Relaxed structures from a DFT study of a free-standing (101) film of 6 cation layers cut from rutile (P42/mnm) TiO2; 2×1 cell, with 5 H2O taken up on each face per 50 Å² cell

They can include metastable forms, forms that only their symmetry keeps from distorting, and reference structures, such as a clean host or a free molecule. Many lattices were held, and may come from another functional. Learned potentials proposed many of the starting structures, and made any amorphous part.

A film (20 H, 58 O and 24 Ti atoms), relaxed in r2SCAN+rVV10:
102
Lattice="9.1678 0 0 0 5.4515 0 0 0 33.2" pbc="T T F"
O 7.224 1.314 7.018
H 6.638 2.049 7.274
H 7.866 1.316 7.748
H 6.232 0.381 7.923
H 1.452 0.714 8.2
H 0.773 3.415 8.187
H 5.433 3.635 8.402
O 1.099 2.63 8.653
O 5.553 2.705 8.687
O 5.772 5.322 8.655
O 1.164 5.367 8.672
H 4.886 0.282 8.846
H 0.261 0.196 9.032
H 2.009 2.929 8.972
H 7.057 3.164 9.243
O 7.809 3.704 9.613
O 3.603 0.963 9.651
O 8.224 0.997 9.669
O 3.197 3.692 9.696
Ti 4.504 2.437 10.252
Ti 2.424 5.161 10.43
Ti 9.111 2.415 10.531
Ti 6.96 5.282 10.477
O 5.965 1.352 11.137
O 0.849 4.104 11.124
O 5.498 4.104 11.143
O 1.388 1.374 11.154
O 3.699 2.555 12.133
O 8.258 2.577 12.148
O 3.173 5.277 12.139
O 7.762 5.313 12.14
Ti 4.634 4.081 12.785
Ti 2.301 1.442 12.863
Ti 6.781 1.416 12.906
Ti 0.08 4.183 12.875
O 0.893 0.245 13.631
O 5.465 0.234 13.625
O 1.404 2.968 13.622
O 5.978 2.967 13.643
O 3.179 1.445 14.605
O 7.758 1.443 14.597
O 3.687 4.166 14.609
O 8.278 4.173 14.604
Ti 4.543 0.23 15.344
Ti 9.138 0.273 15.403
Ti 2.323 3 15.367
Ti 6.934 2.993 15.378
O 0.892 1.836 16.11
O 5.484 1.829 16.111
O 1.399 4.56 16.112
O 5.982 4.554 16.108
O 3.695 0.319 17.089
O 8.271 0.327 17.087
O 3.188 3.047 17.087
O 7.773 3.053 17.091
Ti 4.618 1.885 17.796
Ti 2.266 4.61 17.831
Ti 6.823 4.617 17.82
Ti 0.045 1.928 17.854
O 1.408 0.711 18.593
O 5.996 0.713 18.601
O 0.9 3.441 18.589
O 5.476 3.434 18.595
O 3.694 1.911 19.568
O 8.29 1.922 19.573
O 3.183 4.64 19.576
O 7.777 4.641 19.556
Ti 2.285 0.714 20.336
Ti 6.974 0.741 20.293
Ti 4.506 3.424 20.323
Ti 9.12 3.527 20.413
O 1.414 2.331 21.059
O 5.993 2.295 21.058
O 5.497 5.031 21.05
O 0.888 5.054 21.065
O 3.2 0.782 22.045
O 7.789 0.804 22.061
O 3.738 3.504 22.075
O 8.257 3.504 22.054
Ti 6.794 2.326 22.722
Ti 4.644 5.193 22.667
Ti 2.163 2.446 22.768
Ti 0.083 5.17 22.946
O 0.985 1.193 23.547
O 5.53 1.16 23.53
O 1.39 3.915 23.502
O 5.946 3.905 23.586
H 6.698 4.445 23.956
H 4.326 1.96 24.166
H 2.579 4.679 24.227
H 8.87 1.874 24.351
O 3.424 2.241 24.527
O 7.983 2.285 24.542
O 8.203 4.901 24.512
O 3.488 4.979 24.545
H 8.322 3.972 24.797
H 3.135 1.443 24.998
H 3.815 4.194 25.011
H 7.524 1.775 25.275
H 5.888 0.839 25.457
H 7.121 0.107 25.92
O 6.536 0.841 26.182

A film (20 H, 58 O and 24 Ti atoms), relaxed in r2SCAN+rVV10:
102
Lattice="9.1678 0 0 0 5.4515 0 0 0 33.4" pbc="T T F"
O 7.042 1.324 6.991
H 7.921 1.389 7.383
H 6.54 2.032 7.448
H 6.273 0.365 8.026
H 1.494 0.485 8.139
H 0.903 3.649 8.491
H 5.457 3.64 8.484
O 1.036 2.697 8.737
O 5.575 2.711 8.773
O 1.198 5.308 8.806
O 5.793 5.318 8.759
H 4.911 0.29 8.92
H 1.986 2.715 8.989
H 8.991 0.444 9.319
H 7.082 3.159 9.331
O 3.61 0.989 9.733
O 8.248 0.978 9.747
O 7.808 3.707 9.738
O 3.251 3.715 9.825
Ti 4.517 2.468 10.345
Ti 2.377 5.205 10.382
Ti 6.886 5.225 10.641
Ti 9.151 2.494 10.651
O 1.388 1.391 11.248
O 6 1.363 11.223
O 0.858 4.105 11.233
O 5.506 4.096 11.258
O 3.711 2.546 12.235
O 3.169 5.281 12.221
O 8.269 2.588 12.255
O 7.764 5.316 12.255
Ti 2.321 1.39 12.94
Ti 4.541 4.091 12.919
Ti 6.789 1.438 13.008
Ti 0.095 4.179 13.007
O 5.461 0.25 13.72
O 0.897 0.257 13.738
O 1.41 2.975 13.723
O 5.978 2.98 13.743
O 3.178 1.449 14.707
O 7.758 1.454 14.702
O 3.691 4.174 14.702
O 8.282 4.182 14.71
Ti 4.565 0.255 15.427
Ti 9.139 0.289 15.509
Ti 2.292 2.989 15.469
Ti 6.918 3.017 15.464
O 0.888 1.847 16.212
O 5.479 1.838 16.208
O 1.397 4.57 16.213
O 5.98 4.567 16.207
O 3.691 0.327 17.187
O 8.267 0.336 17.19
O 3.182 3.056 17.185
O 7.767 3.058 17.191
Ti 4.607 1.886 17.889
Ti 2.287 4.637 17.93
Ti 6.829 4.609 17.935
Ti 0.014 1.92 17.972
O 1.401 0.724 18.691
O 5.988 0.719 18.697
O 5.464 3.443 18.689
O 0.888 3.451 18.697
O 3.681 1.917 19.661
O 8.285 1.924 19.678
O 3.169 4.65 19.676
O 7.769 4.645 19.656
Ti 6.956 0.735 20.391
Ti 4.484 3.445 20.392
Ti 2.258 0.781 20.459
Ti 0.037 3.532 20.48
O 5.982 2.309 21.144
O 5.478 5.036 21.145
O 1.41 2.343 21.178
O 0.868 5.078 21.163
O 8.241 3.528 22.141
O 3.191 0.782 22.151
O 7.746 0.809 22.175
O 3.72 3.52 22.165
Ti 4.595 5.13 22.748
Ti 6.86 2.398 22.758
Ti 2.201 2.419 23.016
Ti 0.062 5.155 23.054
O 1.328 3.909 23.574
O 0.968 1.183 23.665
O 5.499 1.194 23.652
O 5.938 3.916 23.661
H 4.755 1.728 24.08
H 6.663 4.464 24.068
H 2.593 4.907 24.41
H 8.835 1.881 24.479
O 3.381 2.315 24.592
O 7.953 2.304 24.641
O 8.171 4.912 24.625
O 3.543 4.926 24.662
H 3.676 3.974 24.908
H 8.289 3.982 24.914
H 3.085 1.686 25.259
H 7.473 1.805 25.373
H 7.206 0.138 25.952
H 5.825 0.781 26.018
O 6.705 0.847 26.409

A film (20 H, 58 O and 24 Ti atoms), relaxed in r2SCAN+rVV10:
102
Lattice="9.1678 0 0 0 5.4515 0 0 0 33.7" pbc="T T F"
O 4.252 4.044 6.99
H 4.836 4.775 7.264
H 3.595 4.043 7.707
H 5.229 3.104 7.899
H 1.512 0.692 8.179
H 0.837 3.434 8.179
H 6.025 0.913 8.384
O 5.688 2.595 8.633
O 1.186 5.355 8.642
O 1.126 2.636 8.651
O 5.909 5.433 8.667
H 6.575 3.005 8.822
H 0.278 0.204 8.966
H 2.03 2.914 9.007
H 4.396 0.441 9.228
O 3.648 0.981 9.602
O 3.238 3.722 9.641
O 7.859 3.69 9.626
O 8.263 0.967 9.689
Ti 6.949 5.16 10.235
Ti 9.028 2.445 10.414
Ti 4.505 2.563 10.461
Ti 2.345 5.125 10.506
O 1.443 1.379 11.104
O 5.964 1.38 11.123
O 0.908 4.097 11.138
O 5.495 4.079 11.118
O 3.694 2.589 12.121
O 8.285 2.553 12.124
O 3.197 5.304 12.13
O 7.76 5.279 12.115
Ti 2.206 1.45 12.831
Ti 6.823 1.354 12.763
Ti 4.664 4.142 12.907
Ti 9.144 4.173 12.865
O 0.89 0.245 13.605
O 5.481 0.243 13.621
O 1.402 2.97 13.616
O 5.995 2.959 13.608
O 3.187 1.45 14.582
O 7.776 1.44 14.59
O 3.704 4.173 14.584
O 8.285 4.172 14.591
Ti 6.91 2.942 15.321
Ti 4.52 0.288 15.361
Ti 9.151 0.298 15.364
Ti 2.294 2.969 15.366
O 0.903 1.831 16.097
O 5.483 1.83 16.096
O 1.405 4.561 16.096
O 5.981 4.557 16.091
O 3.687 0.328 17.075
O 8.275 0.324 17.073
O 7.774 3.048 17.065
O 3.194 3.056 17.071
Ti 4.631 1.876 17.844
Ti 2.27 4.596 17.802
Ti 6.831 4.615 17.752
Ti 9.136 1.895 17.874
O 1.402 0.708 18.587
O 5.988 0.701 18.581
O 0.899 3.433 18.582
O 5.486 3.429 18.585
O 3.688 1.921 19.548
O 7.789 4.64 19.536
O 8.274 1.927 19.552
O 3.19 4.649 19.553
Ti 6.916 0.648 20.337
Ti 2.267 0.755 20.301
Ti 4.523 3.492 20.291
Ti 9.164 3.523 20.329
O 1.398 2.308 21.065
O 5.957 2.264 21.064
O 0.908 5.041 21.061
O 5.497 5.002 21.055
O 3.228 0.789 22.043
O 7.807 0.817 22.022
O 3.692 3.51 22.034
O 8.235 3.536 22.013
Ti 6.87 2.402 22.63
Ti 2.149 2.405 22.825
Ti 4.475 5.084 22.758
Ti 0.094 5.126 22.916
O 1.299 3.822 23.478
O 5.941 3.866 23.544
O 0.998 1.108 23.562
O 5.585 1.139 23.574
H 6.666 4.405 23.973
H 4.268 2.019 24.224
H 8.898 1.97 24.29
H 5.85 0.929 24.504
O 7.989 2.288 24.525
O 3.388 2.369 24.509
O 3.662 4.92 24.529
O 8.118 4.892 24.472
H 2.761 5.276 24.563
H 3.526 3.358 24.675
H 8.107 3.236 24.793
H 7.981 0.146 25.114
H 4.806 5.419 25.78
O 5.653 0.332 26.128
H 5.402 1.056 26.71

A film (20 H, 58 O and 24 Ti atoms), relaxed in r2SCAN+rVV10:
102
Lattice="9.1678 0 0 0 5.4515 0 0 0 34.2" pbc="T T F"
H 7.421 3.517 6.997
O 7.577 4.349 7.455
H 8.021 4.09 8.289
H 1.502 0.308 8.439
H 6.245 4.852 8.382
H 5.793 1.53 8.965
H 1.176 3.637 8.966
O 5.758 5.302 9.124
O 5.717 2.496 9.152
O 1.107 2.651 9.153
O 1.187 5.228 9.177
H 4.88 4.881 9.257
H 2.016 2.369 9.377
H 6.612 2.797 9.461
H 8.949 0.471 9.645
O 8.212 0.993 10.079
O 3.442 1.185 10.105
O 7.854 3.742 10.117
O 3.471 3.911 10.118
Ti 2.379 5.202 10.772
Ti 4.443 2.472 10.863
Ti 9.066 2.546 10.94
Ti 6.935 5.119 11.013
O 5.972 1.329 11.605
O 0.94 4.071 11.619
O 1.325 1.362 11.657
O 5.559 4.055 11.671
O 3.667 2.588 12.585
O 8.245 2.618 12.599
O 3.212 5.318 12.572
O 7.806 5.334 12.62
Ti 2.238 1.383 13.268
Ti 6.776 1.457 13.317
Ti 0.092 4.151 13.374
Ti 4.564 4.159 13.36
O 0.917 0.228 14.125
O 5.481 0.236 14.104
O 1.398 2.952 14.106
O 5.965 2.958 14.123
O 3.2 1.449 15.076
O 7.774 1.45 15.064
O 3.69 4.179 15.071
O 8.282 4.174 15.07
Ti 4.573 0.3 15.85
Ti 9.098 0.277 15.843
Ti 2.321 2.943 15.827
Ti 6.891 2.967 15.862
O 0.901 1.824 16.589
O 5.493 1.823 16.592
O 1.394 4.549 16.588
O 5.985 4.552 16.59
O 3.689 0.322 17.563
O 8.269 0.324 17.564
O 3.194 3.046 17.555
O 7.779 3.052 17.563
Ti 2.25 4.617 18.247
Ti 0.048 1.867 18.332
Ti 6.85 4.595 18.294
Ti 4.555 1.887 18.365
O 1.403 0.695 19.074
O 5.986 0.703 19.08
O 0.904 3.422 19.077
O 5.484 3.428 19.075
O 3.69 1.92 20.043
O 8.272 1.915 20.04
O 3.206 4.635 20.028
O 7.775 4.644 20.044
Ti 2.338 0.646 20.831
Ti 6.859 0.753 20.794
Ti 4.585 3.521 20.821
Ti 9.113 3.491 20.777
O 0.915 4.996 21.547
O 1.375 2.258 21.556
O 5.983 2.302 21.557
O 5.493 5.035 21.552
O 3.225 0.813 22.514
O 7.813 0.783 22.535
O 3.652 3.531 22.504
O 8.278 3.504 22.525
Ti 2.286 2.399 23.123
Ti 9.06 5.075 23.249
Ti 6.735 2.401 23.316
Ti 4.68 5.121 23.407
O 5.884 3.817 23.969
O 1.358 3.861 24.038
O 1.003 1.134 24.065
O 5.583 1.103 24.053
H 2.084 4.401 24.466
H 8.852 2.012 24.716
H 4.315 1.965 24.781
H 1.267 0.924 24.995
O 3.407 2.284 25.017
O 7.973 2.363 25.002
O 3.535 4.887 24.962
O 8.247 4.915 25.021
H 7.347 5.27 25.055
H 8.111 3.352 25.168
H 3.526 3.231 25.285
H 3.4 0.142 25.605
H 0.222 5.417 26.275
O 1.068 0.331 26.624
H 0.816 1.056 27.203

A film (20 H, 58 O and 24 Ti atoms), relaxed in r2SCAN+rVV10:
102
Lattice="9.1678 0 0 0 5.4515 0 0 0 33.8" pbc="T T F"
H 7.9 2.412 7.005
O 8.424 1.659 7.293
H 8.001 1.37 8.127
H 0.597 2.166 8.196
H 5.311 3.059 8.29
H 5.688 0.907 8.786
H 1.089 4.282 8.763
O 1.108 2.589 8.939
H 1.98 2.155 9.046
O 5.681 2.51 8.989
O 1.167 5.241 8.979
O 5.759 5.376 8.984
H 4.85 5.101 9.223
H 0.266 0.091 9.27
H 7.076 3.196 9.476
O 8.194 1.014 9.942
O 7.825 3.715 9.895
O 3.433 3.909 9.923
O 3.414 1.179 9.954
Ti 4.49 2.476 10.605
Ti 2.425 5.187 10.682
Ti 9.107 2.403 10.837
Ti 6.984 5.269 10.762
O 5.941 1.351 11.439
O 0.902 4.056 11.429
O 1.32 1.334 11.492
O 5.551 4.091 11.484
O 3.665 2.593 12.398
O 8.236 2.608 12.441
O 3.202 5.309 12.41
O 7.795 5.345 12.423
Ti 4.645 4.125 13.1
Ti 2.31 1.429 13.162
Ti 6.763 1.425 13.189
Ti 0.091 4.178 13.155
O 0.911 0.232 13.944
O 5.476 0.231 13.927
O 1.395 2.96 13.927
O 5.957 2.956 13.952
O 7.763 1.449 14.891
O 3.19 1.454 14.889
O 3.679 4.176 14.906
O 8.272 4.177 14.888
Ti 4.542 0.227 15.691
Ti 9.122 0.277 15.666
Ti 2.325 3.002 15.65
Ti 6.931 3.003 15.678
O 0.897 1.824 16.41
O 5.485 1.825 16.417
O 1.385 4.547 16.415
O 5.982 4.553 16.41
O 3.681 0.324 17.379
O 8.269 0.326 17.386
O 3.185 3.047 17.386
O 7.782 3.054 17.381
Ti 0.042 1.869 18.131
Ti 4.622 1.918 18.102
Ti 2.234 4.595 18.12
Ti 6.837 4.596 18.148
O 1.403 0.7 18.905
O 5.976 0.696 18.907
O 0.895 3.424 18.908
O 5.488 3.424 18.89
O 3.21 4.646 19.844
O 3.69 1.92 19.868
O 8.255 1.918 19.852
O 7.772 4.642 19.869
Ti 2.403 0.725 20.607
Ti 6.856 0.721 20.635
Ti 9.076 3.424 20.641
Ti 4.521 3.475 20.695
O 1.371 2.256 21.373
O 5.964 2.292 21.386
O 0.932 4.993 21.356
O 5.501 5.008 21.398
O 7.847 0.816 22.304
O 3.615 3.511 22.312
O 3.226 0.8 22.357
O 8.265 3.546 22.367
Ti 2.183 2.333 23.034
Ti 0.06 5.198 22.96
Ti 6.742 2.414 23.114
Ti 4.677 5.126 23.19
O 5.754 0.971 23.842
O 0.973 1.137 23.854
O 5.733 3.692 23.872
O 1.342 3.887 23.902
H 2.09 4.406 24.321
H 8.901 2.057 24.524
H 4.317 2.505 24.572
H 7.186 5.446 24.75
O 3.408 2.228 24.81
O 8 2.36 24.815
O 3.486 5.094 24.806
O 8.059 5.012 24.858
H 3.48 1.246 25.008
H 8.079 3.318 25.032
H 3.856 4.547 25.506
H 8.568 5.436 25.6
H 1.165 0.781 25.672
O 0.74 0.493 26.505
H 1.264 5.191 26.795

A film (20 H, 58 O and 24 Ti atoms), relaxed in r2SCAN+rVV10:
102
Lattice="9.1678 0 0 0 5.4515 0 0 0 34.3" pbc="T T F"
H 3.098 3.817 7.022
O 3.351 4.543 7.599
H 2.505 4.908 7.95
H 5.688 4.733 8.617
H 5.812 1.637 8.943
H 1.232 1.514 9.058
O 1.093 2.505 9.222
O 5.693 2.586 9.208
H 3.553 3.951 9.226
H 0.464 5.053 9.169
O 1.365 5.408 9.203
O 5.822 5.437 9.262
H 6.601 2.906 9.443
H 1.973 2.856 9.506
H 4.368 0.471 9.762
O 3.643 1.012 10.19
O 3.29 3.739 10.156
O 7.871 3.768 10.17
O 8.17 1.055 10.26
Ti 6.965 5.197 10.82
Ti 9.024 2.471 10.904
Ti 2.174 5.24 10.978
Ti 4.572 2.474 11.098
O 5.938 1.341 11.721
O 1.396 1.367 11.701
O 0.93 4.087 11.687
O 5.512 4.058 11.71
O 3.659 2.613 12.667
O 8.267 2.567 12.668
O 3.2 5.325 12.678
O 7.775 5.286 12.673
Ti 2.229 1.381 13.441
Ti 6.871 1.363 13.396
Ti 9.128 4.117 13.444
Ti 4.618 4.217 13.399
O 0.89 0.227 14.179
O 5.491 0.236 14.197
O 5.976 2.95 14.182
O 1.389 2.955 14.184
O 3.189 1.448 15.147
O 7.769 1.442 15.148
O 8.271 4.169 15.147
O 3.689 4.178 15.152
Ti 9.135 0.289 15.92
Ti 2.332 3.009 15.884
Ti 6.821 2.966 15.881
Ti 4.557 0.277 15.959
O 0.894 1.82 16.662
O 5.476 1.823 16.666
O 1.388 4.55 16.659
O 5.974 4.55 16.665
O 3.677 0.319 17.639
O 8.266 0.318 17.636
O 3.183 3.046 17.631
O 7.771 3.046 17.637
Ti 0.02 1.876 18.384
Ti 4.542 1.894 18.444
Ti 2.23 4.603 18.363
Ti 6.876 4.567 18.361
O 1.393 0.693 19.149
O 5.977 0.7 19.152
O 0.894 3.42 19.152
O 5.475 3.427 19.15
O 3.679 1.922 20.121
O 8.262 1.912 20.116
O 3.194 4.635 20.101
O 7.766 4.64 20.118
Ti 6.836 0.752 20.845
Ti 2.315 0.651 20.908
Ti 4.583 3.515 20.897
Ti 9.094 3.475 20.867
O 1.363 2.257 21.633
O 5.971 2.301 21.631
O 0.904 4.993 21.622
O 5.48 5.035 21.626
O 3.214 0.812 22.59
O 7.802 0.782 22.611
O 3.64 3.531 22.577
O 8.265 3.503 22.599
Ti 2.28 2.401 23.202
Ti 9.046 5.087 23.321
Ti 6.724 2.395 23.393
Ti 4.668 5.12 23.48
O 5.873 3.814 24.039
O 0.992 1.133 24.141
O 5.571 1.101 24.13
O 1.346 3.857 24.113
H 2.07 4.399 24.541
H 8.843 2.016 24.792
H 4.305 1.963 24.857
O 3.526 4.884 25.038
H 1.255 0.921 25.071
O 3.397 2.284 25.091
O 7.963 2.366 25.075
O 8.236 4.914 25.096
H 7.336 5.27 25.131
H 8.1 3.356 25.239
H 3.517 3.232 25.358
H 3.392 0.137 25.682
H 0.213 5.411 26.347
O 1.059 0.325 26.696
H 0.807 1.047 27.278
